Relaxed structures: Cmcm BaPd(010) on Fm-3m TiN(100)

4 cells of BaPd(010) on 9 of TiN(100), with [001] along [011]; the film is strained by +2.1% and −2.6% in the plane and +0.7% along its normal. The learned potential PET-MAD placed the film on the substrate, for up to three pairs of terminations. DFT then relaxed up to 6 Å on each side of the interface, with the rest of the substrate held and the rest of the film rigid, and the same atoms of each slab alone.

The interface (16 Ba, 54 N, 16 Pd and 54 Ti atoms), relaxed in r2SCAN+rVV10:
140
Lattice="8.9787 0 0 0 8.9787 0 0 0 35.84" pbc="T T F"
N 0.001 0 6.592
N 2.994 0 6.592
N 5.987 0 6.592
N 0.001 2.993 6.592
N 2.994 2.993 6.592
N 5.987 2.993 6.592
N 0.001 5.985 6.592
N 2.994 5.985 6.592
N 5.987 5.985 6.592
Ti 1.496 1.494 6.775
Ti 4.489 1.494 6.775
Ti 7.482 1.494 6.775
Ti 1.496 4.487 6.775
Ti 4.489 4.487 6.775
Ti 7.482 4.487 6.775
Ti 1.496 7.48 6.775
Ti 4.489 7.48 6.775
Ti 7.482 7.48 6.775
N 1.496 1.495 8.756
N 4.489 1.495 8.756
N 7.482 1.495 8.756
Ti 2.991 2.991 8.776
Ti 5.984 2.991 8.776
Ti 8.976 2.991 8.776
N 1.496 4.488 8.756
N 4.489 4.488 8.756
N 7.482 4.488 8.756
Ti 2.991 5.984 8.776
Ti 5.984 5.984 8.776
Ti 8.976 5.984 8.776
N 1.496 7.481 8.756
N 4.489 7.481 8.756
N 7.482 7.481 8.756
Ti 2.991 8.977 8.776
Ti 5.984 8.977 8.776
Ti 8.976 8.977 8.776
Ti 1.494 1.496 10.856
Ti 4.487 1.496 10.856
Ti 7.48 1.496 10.856
N -0.001 2.992 10.885
N 2.992 2.992 10.885
N 5.985 2.992 10.885
Ti 1.494 4.489 10.856
Ti 4.487 4.489 10.856
Ti 7.48 4.489 10.856
N -0.001 5.984 10.885
N 2.992 5.984 10.885
N 5.985 5.984 10.885
Ti 1.494 7.482 10.856
Ti 4.487 7.482 10.856
Ti 7.48 7.482 10.856
N -0.001 8.977 10.885
N 2.992 8.977 10.885
N 5.985 8.977 10.885
N 1.495 1.494 12.943
N 1.495 4.489 12.925
N 4.49 4.489 12.942
N 7.478 4.488 12.941
N 1.495 7.483 12.943
Ti 5.984 -0.001 13.013
N 4.491 1.493 12.959
N 7.477 1.493 12.958
Ti 2.993 2.99 12.982
Ti 5.984 2.993 12.997
Ti 8.975 2.99 12.981
Ti 2.993 5.987 12.982
Ti 5.984 5.984 12.996
Ti 8.975 5.987 12.981
N 4.491 7.484 12.959
N 7.477 7.485 12.958
Ti 0 8.978 12.997
Ti 2.99 8.978 12.997
Ti 1.496 1.474 15.024
Ti 1.495 4.488 14.982
Ti 4.511 4.489 15.022
Ti 7.457 4.489 15.02
Ti 1.495 7.505 15.024
N 2.997 -0.001 15.111
N 8.971 0 15.109
Ti 4.505 1.478 15.071
Ti 7.462 1.478 15.07
N 2.993 2.99 15.06
N 5.984 2.986 15.107
N 8.975 2.99 15.059
N 2.993 5.988 15.06
N 5.984 5.992 15.107
N 8.976 5.988 15.058
Ti 4.506 7.5 15.071
Ti 7.462 7.5 15.07
N 5.984 0 15.161
Ti 0.028 3.026 17
Ti 2.959 3.026 17.003
Ti 0.029 5.953 16.999
Ti 2.959 5.953 17.002
Ti 0.033 -0.001 17.091
Ti 2.954 -0.001 17.094
Ti 5.985 3.03 17.089
Ti 5.985 5.949 17.088
Ti 5.985 -0.001 17.198
N 1.494 4.489 17.156
N 4.471 4.489 17.24
N 7.498 4.489 17.238
N 1.494 1.516 17.251
N 4.472 1.514 17.301
N 7.497 1.514 17.299
N 1.494 7.461 17.251
N 4.472 7.464 17.3
N 7.497 7.464 17.299
Ba 3.803 2.167 20.087
Ba 8.206 2.166 20.085
Ba 3.803 6.802 20.087
Ba 8.206 6.804 20.084
Pd 6.004 4.484 20.976
Pd 1.516 8.974 20.993
Pd 6.005 8.974 21.015
Pd 1.515 4.484 21.137
Pd 3.804 4.486 22.588
Pd 8.205 4.486 22.584
Pd 3.756 8.975 22.618
Pd 8.253 8.975 22.616
Ba 1.515 2.239 23.4
Ba 6.005 2.245 23.412
Ba 1.515 6.731 23.4
Ba 6.005 6.726 23.412
Ba 3.76 4.484 25.99
Ba 8.249 4.484 25.99
Ba 3.76 8.974 25.99
Ba 8.249 8.974 25.99
Pd 1.515 2.246 26.813
Pd 6.005 2.246 26.813
Pd 1.515 6.735 26.813
Pd 6.005 6.735 26.813
Pd 3.757 2.235 28.354
Pd 8.246 2.235 28.354
Pd 3.757 6.725 28.354
Pd 8.246 6.725 28.354
Ba 1.516 4.483 29.335
Ba 6.005 4.483 29.335
Ba 1.516 8.973 29.335
Ba 6.005 8.973 29.335

The strained slab of Cmcm BaPd(010) alone (16 Ba and 16 Pd atoms), relaxed in r2SCAN+rVV10:
32
Lattice="8.9787 0 0 0 8.9787 0 0 0 22.4" pbc="T T F"
Ba 3.765 2.237 6.573
Ba 8.248 2.241 6.571
Ba 3.761 6.728 6.57
Ba 8.248 6.729 6.574
Pd 6.002 4.471 7.549
Pd 1.511 4.482 7.563
Pd 1.509 8.972 7.558
Pd 6 8.964 7.561
Pd 8.248 0.004 9.099
Pd 3.76 4.492 9.095
Pd 8.242 4.489 9.099
Pd 3.753 8.97 9.093
Ba 1.517 2.241 9.916
Ba 6.005 2.24 9.915
Ba 1.518 6.732 9.918
Ba 6.003 6.727 9.916
Ba 3.759 4.481 12.485
Ba 8.248 4.481 12.485
Ba 3.759 8.97 12.485
Ba 8.248 8.97 12.485
Pd 1.514 2.242 13.307
Pd 6.003 2.242 13.307
Pd 1.514 6.731 13.307
Pd 6.003 6.731 13.307
Pd 3.755 2.231 14.849
Pd 8.245 2.231 14.849
Pd 3.755 6.721 14.849
Pd 8.245 6.721 14.849
Ba 1.515 4.479 15.83
Ba 6.004 4.479 15.83
Ba 1.515 8.969 15.83
Ba 6.004 8.969 15.83
